Relaxed structures: R-3m Bi4Se3(0001) on I-43m Li3NbO4(110)

10 cells of Bi4Se3(0001) on 3 of Li3NbO4(110), with [10-10] along [1-1-1]; the film is strained by −2.2% and −4.2% in the plane and +5.6% along its normal. The learned potential PET-MAD placed the film on the substrate, for up to three pairs of terminations. DFT then relaxed up to 6 Å on each side of the interface, with the rest of the substrate held and the rest of the film rigid, and the same atoms of each slab alone.

The interface (Bi40Li108Nb36O144Se30), relaxed in r2SCAN+rVV10:
358
Lattice="7.2394 0 0 0 20.4762 0 0 0 44.8" pbc="T T F"
O 5.431 4.888 6.72
O 3.216 6.815 6.673
O 3.018 11.713 6.72
O 0.803 13.641 6.673
O 0.605 18.538 6.72
O 5.629 20.466 6.673
Li 6.671 1.458 6.82
Li 4.258 8.284 6.82
Li 1.844 15.109 6.82
Li 4.472 3.32 6.934
Li 2.059 10.146 6.934
Li 6.885 16.971 6.934
Nb 4.211 5.742 7.767
Nb 1.798 12.568 7.767
Nb 6.624 19.393 7.767
Li 4.392 0.556 8.067
O 5.565 2.392 8.07
O 3.159 4.171 8.057
Li 6.696 4.406 8.093
Li 1.978 7.381 8.067
O 3.152 9.217 8.07
O 0.746 10.997 8.057
Li 4.283 11.232 8.093
Li 6.805 14.207 8.067
O 0.739 16.043 8.07
O 5.572 17.822 8.057
Li 1.869 18.057 8.093
O 0.609 0.812 8.172
O 0.627 5.96 8.227
O 5.435 7.637 8.172
O 5.453 12.785 8.227
O 3.022 14.462 8.172
O 3.04 19.61 8.227
Li 1.978 2.725 8.395
Li 6.804 9.55 8.395
Li 4.391 16.376 8.395
O 2.998 1.633 9.542
O 0.575 3.329 9.518
Li 1.823 4.974 9.497
O 5.427 5.27 9.539
O 3.213 6.784 9.524
Nb 6.899 6.806 9.517
O 0.585 8.459 9.542
O 5.401 10.154 9.518
Li 6.649 11.799 9.497
O 3.014 12.095 9.539
O 0.8 13.609 9.524
Nb 4.486 13.632 9.517
O 5.411 15.284 9.542
O 2.988 16.979 9.518
Li 4.236 18.625 9.497
O 0.601 18.921 9.539
O 5.626 20.435 9.524
Nb 2.073 20.457 9.517
Nb 6.59 1.885 9.581
Li 4.117 3.282 9.603
Nb 4.177 8.711 9.581
Li 1.704 10.108 9.603
Nb 1.764 15.536 9.581
Li 6.53 16.933 9.603
O 0.531 0.796 10.899
O 5.476 2.506 10.949
O 5.357 7.622 10.899
O 3.063 9.332 10.949
O 2.944 14.447 10.899
O 0.649 16.157 10.949
Li 1.913 2.681 11.005
O 3.077 4.331 10.997
O 0.527 6.028 11.003
Li 6.739 9.507 11.005
O 0.664 11.157 10.997
O 5.353 12.853 11.003
Li 4.326 16.332 11.005
O 5.49 17.982 10.997
O 2.94 19.679 11.003
Li 4.148 0.908 11.173
Li 6.739 4.287 11.158
Nb 4.143 5.862 11.196
Li 1.735 7.734 11.173
Li 4.326 11.112 11.158
Nb 1.73 12.687 11.196
Li 6.561 14.559 11.173
Li 1.913 17.937 11.158
Nb 6.557 19.513 11.196
Li 4.315 3.306 12.403
Li 1.679 5.17 12.403
O 5.393 5.163 12.416
O 3.07 6.805 12.416
Li 1.901 10.132 12.403
O 2.979 11.988 12.416
Li 6.505 11.995 12.403
O 0.657 13.63 12.416
Li 6.728 16.957 12.403
O 0.566 18.813 12.416
Li 4.092 18.821 12.403
O 5.483 20.456 12.416
O 2.979 1.75 12.566
Li 6.505 1.757 12.579
O 0.657 3.392 12.566
Li 6.728 6.719 12.579
O 0.566 8.575 12.566
Li 4.092 8.583 12.579
O 5.483 10.218 12.566
Li 4.315 13.544 12.579
Li 1.679 15.408 12.579
O 5.393 15.401 12.566
O 3.07 17.043 12.566
Li 1.901 20.37 12.579
Li 4.315 0.83 13.832
Nb 1.733 2.45 13.78
Li 6.584 4.345 13.832
Li 1.901 7.656 13.832
Nb 6.559 9.276 13.78
Li 4.171 11.17 13.832
Li 6.728 14.481 13.832
Nb 4.146 16.101 13.78
Li 1.758 17.995 13.832
O 0.657 0.929 13.989
O 5.36 2.591 14.024
O 0.657 5.917 14.024
Li 4.315 6.102 14.017
O 5.483 7.754 13.989
O 2.947 9.417 14.024
O 5.483 12.742 14.024
Li 1.901 12.927 14.017
O 3.07 14.579 13.989
O 0.533 16.242 14.024
O 3.07 19.568 14.024
Li 6.728 19.753 14.017
O 2.963 4.191 14.099
O 0.55 11.016 14.099
O 5.376 17.842 14.099
Li 6.584 1.549 15.447
O 2.963 1.856 15.447
O 0.762 3.413 15.447
Nb 4.455 3.413 15.447
O 5.36 5.055 15.447
Nb 1.733 5.337 15.447
O 2.979 6.738 15.447
Li 6.505 6.724 15.447
Li 4.171 8.374 15.447
O 0.55 8.682 15.447
Nb 2.042 10.238 15.447
O 5.589 10.238 15.447
O 2.947 11.881 15.447
Nb 6.559 12.163 15.447
Li 4.092 13.549 15.447
O 0.566 13.564 15.447
Li 1.758 15.2 15.447
O 5.376 15.507 15.447
O 3.176 17.064 15.447
Nb 6.868 17.064 15.447
O 0.533 18.706 15.447
Nb 4.146 18.988 15.447
Li 1.679 20.375 15.447
O 5.393 20.389 15.447
O 2.963 4.191 16.794
O 0.55 11.016 16.794
O 5.376 17.842 16.794
O 0.657 0.929 16.904
O 5.36 2.591 16.869
O 0.657 5.917 16.869
Li 4.315 6.102 16.876
O 5.483 7.754 16.904
O 2.947 9.417 16.869
O 5.483 12.742 16.869
Li 1.901 12.927 16.876
O 3.07 14.579 16.904
O 0.533 16.242 16.869
O 3.07 19.568 16.869
Li 6.728 19.753 16.876
Li 4.315 0.83 17.061
Nb 1.733 2.45 17.113
Li 6.584 4.345 17.061
Li 1.901 7.656 17.061
Nb 6.559 9.276 17.113
Li 4.171 11.17 17.061
Li 6.728 14.481 17.061
Nb 4.146 16.101 17.113
Li 1.758 17.995 17.061
O 2.979 1.75 18.327
Li 6.505 1.757 18.314
O 0.657 3.392 18.327
Li 6.728 6.719 18.314
O 0.566 8.575 18.327
Li 4.092 8.583 18.314
O 5.483 10.218 18.327
Li 4.315 13.544 18.314
Li 1.679 15.408 18.314
O 5.393 15.401 18.327
O 3.07 17.043 18.327
Li 1.901 20.37 18.314
Li 4.315 3.306 18.49
Li 1.679 5.17 18.49
O 5.393 5.163 18.477
O 3.07 6.805 18.477
Li 1.901 10.132 18.49
O 2.979 11.988 18.477
Li 6.505 11.995 18.49
O 0.657 13.63 18.477
Li 6.728 16.957 18.49
O 0.566 18.813 18.477
Li 4.092 18.821 18.49
O 5.483 20.456 18.477
Li 4.147 0.906 19.733
Nb 4.146 5.863 19.695
Li 1.736 7.734 19.738
Nb 1.732 12.688 19.693
Li 6.565 14.561 19.733
Li 1.907 17.927 19.747
Nb 6.556 19.512 19.694
Li 6.73 4.281 19.753
Li 4.318 11.1 19.754
O 5.477 2.498 19.945
Li 1.912 2.681 19.905
O 3.079 4.333 19.9
O 0.522 6.033 19.909
Li 6.738 9.504 19.908
O 0.666 11.159 19.902
O 5.352 12.856 19.903
O 0.657 16.155 19.946
Li 4.33 16.331 19.905
O 5.492 17.981 19.901
O 2.936 19.68 19.907
O 0.529 0.793 19.998
O 5.352 7.625 20.001
O 3.067 9.326 19.959
O 2.944 14.449 19.994
Nb 6.588 1.884 21.323
Li 4.115 3.267 21.309
O 5.42 5.265 21.345
Nb 4.178 8.712 21.339
Li 1.705 10.097 21.314
O 3.01 12.094 21.345
Nb 1.769 15.54 21.323
Li 6.54 16.924 21.316
O 2.978 1.631 21.378
O 0.574 3.322 21.387
Li 1.791 4.974 21.386
O 3.196 6.782 21.374
Nb 6.889 6.807 21.398
O 0.569 8.463 21.38
O 5.405 10.149 21.397
Li 6.627 11.798 21.393
O 0.787 13.614 21.366
Nb 4.481 13.631 21.39
O 5.401 15.286 21.372
O 2.996 16.976 21.388
Li 4.212 18.625 21.392
O 0.593 18.914 21.352
O 5.608 20.431 21.365
Nb 2.06 20.451 21.394
Li 1.949 2.701 22.58
Li 6.79 9.534 22.59
Li 4.379 16.353 22.578
O 0.579 0.802 22.72
O 0.617 5.958 22.688
O 5.413 7.627 22.718
O 5.447 12.786 22.682
O 3.005 14.457 22.711
O 3.023 19.606 22.689
Li 4.352 0.615 22.834
O 5.536 2.398 22.807
O 3.142 4.174 22.827
Li 6.718 4.387 22.842
O 3.138 9.226 22.836
O 0.748 11.013 22.83
Li 6.773 14.267 22.843
O 0.724 16.061 22.814
O 5.577 17.83 22.834
Li 1.942 7.442 22.867
Li 4.32 11.213 22.864
Li 1.886 18.031 22.854
Nb 4.171 5.744 23.078
Nb 1.781 12.583 23.076
Nb 6.6 19.406 23.088
Li 4.465 3.321 24.006
Li 2.057 10.157 24.035
Li 6.898 16.975 24.039
Li 6.622 1.496 24.142
Li 4.257 8.315 24.146
Li 1.844 15.141 24.12
O 5.418 4.93 24.151
O 3.208 6.795 24.222
O 3.013 11.782 24.167
O 0.784 13.636 24.207
O 0.594 18.611 24.189
O 5.585 20.448 24.199
Bi 1.562 0.169 26.372
Bi 1.472 4.185 26.437
Bi 5.078 14.456 26.424
Bi 5.062 18.532 26.464
Bi 1.41 8.349 26.628
Bi 5.091 10.315 26.629
Bi 5.068 2.249 26.742
Bi 5.22 6.36 26.665
Bi 1.486 12.361 26.736
Bi 1.486 16.511 26.7
Bi 6.416 0.054 28.189
Bi 2.692 6.22 28.24
Bi 6.222 12.471 28.332
Bi 6.22 16.472 28.315
Bi 2.705 18.67 28.29
Bi 2.582 2.181 28.358
Bi 6.437 4.279 28.396
Bi 2.794 14.457 28.387
Bi 6.345 8.402 28.536
Bi 2.731 10.282 28.475
Se 3.954 4.229 31.148
Se 0.332 14.466 31.146
Se 3.945 16.523 31.145
Se 3.959 0.138 31.151
Se 0.323 2.174 31.155
Se 0.337 6.28 31.16
Se 3.948 8.308 31.153
Se 0.331 10.387 31.152
Se 3.949 12.412 31.161
Se 0.331 18.556 31.154
Bi 1.548 0.134 32.733
Bi 5.167 2.181 32.733
Bi 1.548 4.229 32.733
Bi 5.167 6.276 32.733
Bi 1.548 8.324 32.733
Bi 5.167 10.372 32.733
Bi 1.548 12.419 32.733
Bi 5.167 14.467 32.733
Bi 1.548 16.515 32.733
Bi 5.167 18.562 32.733
Se 6.396 0.133 34.615
Se 2.776 2.181 34.615
Se 6.396 4.228 34.615
Se 2.776 6.276 34.615
Se 6.396 8.323 34.615
Se 2.776 10.371 34.615
Se 6.396 12.419 34.615
Se 2.776 14.466 34.615
Se 6.396 16.514 34.615
Se 2.776 18.561 34.615
Bi 4.005 0.133 36.579
Bi 0.386 2.181 36.579
Bi 4.005 4.228 36.579
Bi 0.386 6.276 36.579
Bi 4.005 8.324 36.579
Bi 0.386 10.371 36.579
Bi 4.005 12.419 36.579
Bi 0.386 14.466 36.579
Bi 4.005 16.514 36.579
Bi 0.386 18.562 36.579
Se 1.603 0.131 38.121
Se 5.223 2.178 38.121
Se 1.603 4.226 38.121
Se 5.223 6.274 38.121
Se 1.603 8.321 38.121
Se 5.223 10.369 38.121
Se 1.603 12.416 38.121
Se 5.223 14.464 38.121
Se 1.603 16.512 38.121
Se 5.223 18.559 38.121
